Relaxed structures: R-3m MgB9N(0001) on P42/mnm MgF2(101)

2 cells of MgB9N(0001) on 2 of MgF2(101), with [1-210] along [10-1]; the film is strained by +0.4% and −3.3% in the plane and +0.9% along its normal. The learned potential PET-MAD placed the film on the substrate, for up to three pairs of terminations. DFT then relaxed up to 6 Å on each side of the interface, with the rest of the substrate held and the rest of the film rigid, and the same atoms of each slab alone.

The interface (108 B, 64 F, 44 Mg and 12 N atoms), relaxed in r2SCAN+rVV10:
228
Lattice="0 5.495 0 -9.1727 0 0 0 0 53.76" pbc="T T F"
F -8.264 2.258 7.02
F -3.678 2.258 7.02
F -7.792 5.004 7.018
F -3.205 5.004 7.018
Mg -9.043 0.723 7.807
Mg -4.457 0.723 7.807
Mg -7.01 3.471 7.806
Mg -2.424 3.471 7.806
F -5.986 1.837 8.473
F -1.399 1.837 8.473
F -5.483 4.585 8.474
F -0.896 4.585 8.474
F -8.271 0.598 9.597
F -3.684 0.598 9.597
F -7.782 3.345 9.597
F -3.196 3.345 9.597
Mg -6.859 1.75 10.307
Mg -2.273 1.75 10.307
Mg -4.607 4.497 10.307
Mg -0.021 4.497 10.307
F -5.982 0.156 11.072
F -1.395 0.156 11.072
F -5.484 2.903 11.072
F -0.897 2.903 11.072
F -7.784 1.682 12.082
F -3.198 1.682 12.082
F -8.268 4.429 12.082
F -3.682 4.429 12.082
Mg -6.88 0.093 12.847
Mg -2.293 0.093 12.847
Mg -4.586 2.84 12.847
Mg 0 2.84 12.847
F -5.491 1.252 13.611
F -0.905 1.252 13.611
F -5.975 3.999 13.611
F -1.388 3.999 13.611
F -7.784 0.015 14.608
F -3.198 0.015 14.608
F -8.268 2.762 14.608
F -3.682 2.762 14.608
Mg -4.586 1.173 15.373
Mg 0 1.173 15.373
Mg -6.88 3.921 15.373
Mg -2.293 3.921 15.373
F -5.975 2.332 16.138
F -1.388 2.332 16.138
F -5.491 5.08 16.138
F -0.905 5.08 16.138
F -8.268 1.095 17.134
F -3.682 1.095 17.134
F -7.784 3.842 17.134
F -3.198 3.842 17.134
Mg -6.88 2.254 17.899
Mg -2.293 2.254 17.899
Mg -4.586 5.001 17.899
Mg 0 5.001 17.899
F -5.975 0.665 18.664
F -1.388 0.665 18.664
F -5.491 3.413 18.664
F -0.905 3.413 18.664
F -7.784 2.175 19.661
F -3.198 2.175 19.661
F -8.268 4.923 19.661
F -3.682 4.923 19.661
Mg -6.88 0.587 20.425
Mg -2.293 0.587 20.425
Mg -4.586 3.334 20.425
Mg 0 3.334 20.425
F -5.494 1.742 21.197
F -0.901 1.742 21.2
F -5.967 4.494 21.203
F -1.397 4.483 21.194
F -7.784 0.501 22.188
F -3.21 0.492 22.199
F -3.679 3.234 22.194
F -8.266 3.265 22.198
Mg -9.153 1.674 22.967
Mg -4.593 1.651 22.971
Mg -6.875 4.413 22.971
Mg -2.303 4.394 22.971
F -0.901 0.075 23.693
F -5.973 2.822 23.724
F -1.376 2.817 23.747
F -5.521 0.086 23.767
F -8.158 1.536 24.705
F -3.237 4.287 24.723
F -3.692 1.533 24.765
F -7.805 4.302 24.766
Mg -0.021 5.462 25.436
Mg -6.836 2.747 25.523
Mg -2.294 2.652 25.525
Mg -4.605 5.434 25.537
F -1.046 1.359 26.19
F -5.403 3.844 26.198
F -1.179 4.117 26.217
F -6.057 1.11 26.365
B -8.037 3.327 27.969
Mg -1.758 4.24 28.094
B -3.362 0.634 28.179
B -1.935 1.392 28.2
Mg -5.505 1.628 28.158
B -3.3 2.261 28.176
B -8.2 4.782 28.442
B -6.686 3.861 28.498
B -8.442 0.575 29.425
B -0.776 1.463 29.375
B -8.441 2.361 29.429
B -3.896 3.299 29.394
B -3.927 5.071 29.386
B -5.421 4.158 29.47
N -1.308 4.199 30.137
N -5.879 1.432 30.182
B -5.214 0.134 30.493
B -7.323 1.444 30.472
B -5.196 2.724 30.516
B -0.617 2.905 30.453
B -2.761 4.189 30.462
B -0.611 5.49 30.455
B -3.577 0.141 31.092
B -1.436 1.448 31.079
B -3.568 2.735 31.102
B -8.164 2.896 31.114
B -8.152 5.492 31.125
B -6.026 4.184 31.152
N -2.884 1.438 31.434
N -7.478 4.19 31.476
B -0.305 0.563 32.139
B -7.97 1.446 32.14
B -0.311 2.325 32.137
B -3.374 4.187 32.132
B -4.881 3.307 32.164
B -4.884 5.064 32.16
B -5.406 0.566 33.416
B -6.887 1.439 33.416
B -5.397 2.312 33.418
B -0.819 3.313 33.416
B -2.3 4.186 33.416
B -0.811 5.06 33.418
Mg -2.85 1.438 33.533
Mg -7.436 4.185 33.533
Mg -8.955 1.44 34.751
Mg -4.369 4.188 34.751
B -6.4 0.562 34.867
B -4.917 1.443 34.873
B -6.399 2.31 34.867
B -1.814 3.309 34.867
B -0.331 4.191 34.873
B -1.812 5.057 34.867
B -2.335 0.552 36.143
B -2.335 2.321 36.142
B -6.922 3.299 36.143
B -6.921 5.069 36.142
B -3.846 1.439 36.155
B -8.432 4.187 36.155
N -8.93 1.44 36.829
N -4.343 4.188 36.829
B -8.245 0.147 37.176
B -1.205 1.435 37.181
B -8.242 2.733 37.179
B -3.659 2.895 37.176
B -5.791 4.182 37.181
B -3.655 5.481 37.179
B -6.617 0.144 37.823
B -4.481 1.442 37.821
B -6.613 2.73 37.825
B -2.03 2.891 37.823
B -9.067 4.19 37.821
B -2.027 5.478 37.825
N -5.929 1.437 38.172
N -1.343 4.184 38.172
B -1.841 1.441 38.848
B -6.427 4.188 38.848
B -3.349 0.554 38.859
B -3.353 2.325 38.857
B -7.935 3.302 38.859
B -7.939 5.073 38.857
B -8.463 0.566 40.133
B -0.771 1.439 40.133
B -8.455 2.312 40.135
B -3.877 3.313 40.133
B -5.358 4.186 40.133
B -3.869 5.06 40.135
Mg -5.907 1.438 40.25
Mg -1.321 4.185 40.25
Mg -2.84 1.44 41.469
Mg -7.426 4.188 41.469
B -0.285 0.562 41.584
B -7.975 1.443 41.59
B -0.284 2.31 41.584
B -4.871 3.309 41.584
B -3.388 4.191 41.59
B -4.87 5.057 41.584
B -5.384 0.555 42.853
B -6.891 1.438 42.865
B -5.383 2.317 42.852
B -0.798 3.303 42.853
B -2.305 4.185 42.865
B -0.796 5.065 42.852
N -2.798 1.436 43.554
N -7.385 4.183 43.554
B -2.115 0.14 43.906
B -4.248 1.435 43.906
B -2.113 2.732 43.906
B -6.701 2.887 43.906
B -8.834 4.183 43.906
B -6.7 5.479 43.906
B -0.487 0.137 44.522
B -7.514 1.435 44.526
B -0.487 2.736 44.523
B -5.074 2.884 44.522
B -2.928 4.182 44.526
B -5.074 5.483 44.523
N -8.971 1.436 44.808
N -4.385 4.183 44.808
B -6.379 0.565 45.612
B -4.89 1.437 45.6
B -6.384 2.308 45.612
B -1.793 3.312 45.612
B -0.304 4.185 45.6
B -1.797 5.056 45.612
B -2.344 0.637 46.772
B -3.722 1.45 46.774
B -2.336 2.247 46.79
B -6.93 3.385 46.772
B -8.308 4.198 46.774
B -6.923 4.994 46.79
Mg -8.968 1.419 46.882
Mg -4.382 4.166 46.882

The strained slab of R-3m MgB9N(0001) alone (108 B, 12 Mg and 12 N atoms), relaxed in r2SCAN+rVV10:
132
Lattice="0 5.495 0 -9.1727 0 0 0 0 32" pbc="T T F"
B -3.504 0.446 6.459
Mg -6.336 1.294 6.57
B -7.956 3.258 6.675
B -6.552 4.05 6.681
Mg -0.959 4.323 6.662
B -7.912 4.895 6.68
B -3.655 1.916 6.9
B -2.154 0.979 6.969
B -8.511 0.437 7.889
B -8.544 2.197 7.863
B -3.887 3.197 7.908
B -5.394 4.095 7.864
B -3.875 4.984 7.924
B -0.879 1.292 7.954
N -5.92 1.334 8.625
N -1.323 4.064 8.671
B -5.228 0.041 8.944
B -7.373 1.326 8.949
B -5.227 2.627 8.94
B -0.659 2.762 8.973
B -2.768 4.066 8.963
B -0.639 5.355 9.005
B -3.602 0.03 9.606
B -1.467 1.321 9.64
B -3.597 2.625 9.612
B -8.192 2.771 9.573
B -6.051 4.082 9.568
B -8.178 5.369 9.592
N -7.5 4.067 9.92
N -2.918 1.326 9.964
B -7.987 1.326 10.619
B -0.323 2.204 10.644
B -4.92 3.194 10.627
B -3.412 4.075 10.63
B -4.923 4.956 10.627
B -0.319 0.444 10.652
B -5.432 0.451 11.903
B -6.913 1.324 11.904
B -5.423 2.197 11.905
B -0.846 3.199 11.903
B -2.326 4.072 11.904
B -0.837 4.945 11.905
Mg -2.876 1.323 12.021
Mg -7.462 4.071 12.021
Mg -8.981 1.326 13.239
Mg -4.395 4.073 13.239
B -6.426 0.447 13.354
B -4.943 1.328 13.36
B -6.425 2.195 13.355
B -1.84 3.195 13.354
B -0.357 4.076 13.36
B -1.839 4.942 13.355
B -2.362 0.437 14.631
B -3.872 1.325 14.642
B -2.361 2.207 14.63
B -6.948 3.185 14.631
B -8.458 4.072 14.642
B -6.948 4.954 14.63
N -8.956 1.325 15.317
N -4.369 4.073 15.317
B -8.272 0.032 15.663
B -1.231 1.32 15.669
B -8.268 2.618 15.667
B -3.685 2.78 15.663
B -5.817 4.067 15.669
B -3.682 5.366 15.667
B -6.643 0.029 16.311
B -4.507 1.328 16.309
B -6.64 2.615 16.313
B -2.056 2.777 16.311
B -9.093 4.075 16.309
B -2.053 5.363 16.313
N -5.955 1.322 16.659
N -1.369 4.07 16.659
B -3.375 0.44 17.347
B -1.867 1.326 17.336
B -3.379 2.211 17.345
B -7.961 3.187 17.347
B -6.453 4.074 17.336
B -7.965 4.958 17.345
B -8.489 0.451 18.621
B -0.798 1.324 18.621
B -8.481 2.197 18.623
B -3.903 3.199 18.621
B -5.384 4.072 18.621
B -3.895 4.945 18.623
Mg -5.934 1.323 18.738
Mg -1.347 4.071 18.738
Mg -2.866 1.326 19.956
Mg -7.452 4.073 19.956
B -0.311 0.447 20.071
B -8.001 1.328 20.078
B -0.31 2.195 20.072
B -4.898 3.195 20.071
B -3.414 4.076 20.078
B -4.896 4.942 20.072
B -5.41 0.441 21.341
B -5.409 2.203 21.339
B -0.824 3.188 21.341
B -0.822 4.95 21.339
B -6.918 1.323 21.352
B -2.331 4.071 21.352
N -2.825 1.321 22.042
N -7.411 4.069 22.042
B -2.141 0.025 22.394
B -4.274 1.321 22.394
B -2.139 2.617 22.394
B -6.727 2.772 22.394
B -8.861 4.068 22.394
B -6.726 5.364 22.394
B -0.514 0.022 23.009
B -7.541 1.32 23.014
B -0.513 2.621 23.011
B -5.1 2.769 23.009
B -2.954 4.068 23.014
B -5.1 5.369 23.011
N -8.997 1.321 23.296
N -4.411 4.069 23.296
B -6.405 0.45 24.1
B -4.917 1.322 24.088
B -6.41 2.194 24.1
B -1.819 3.197 24.1
B -0.33 4.07 24.088
B -1.824 4.941 24.1
B -2.37 0.523 25.26
B -3.748 1.335 25.262
B -2.362 2.132 25.278
B -6.957 3.27 25.26
B -8.334 4.083 25.262
B -6.949 4.88 25.278
Mg -8.994 1.304 25.37
Mg -4.408 4.052 25.37
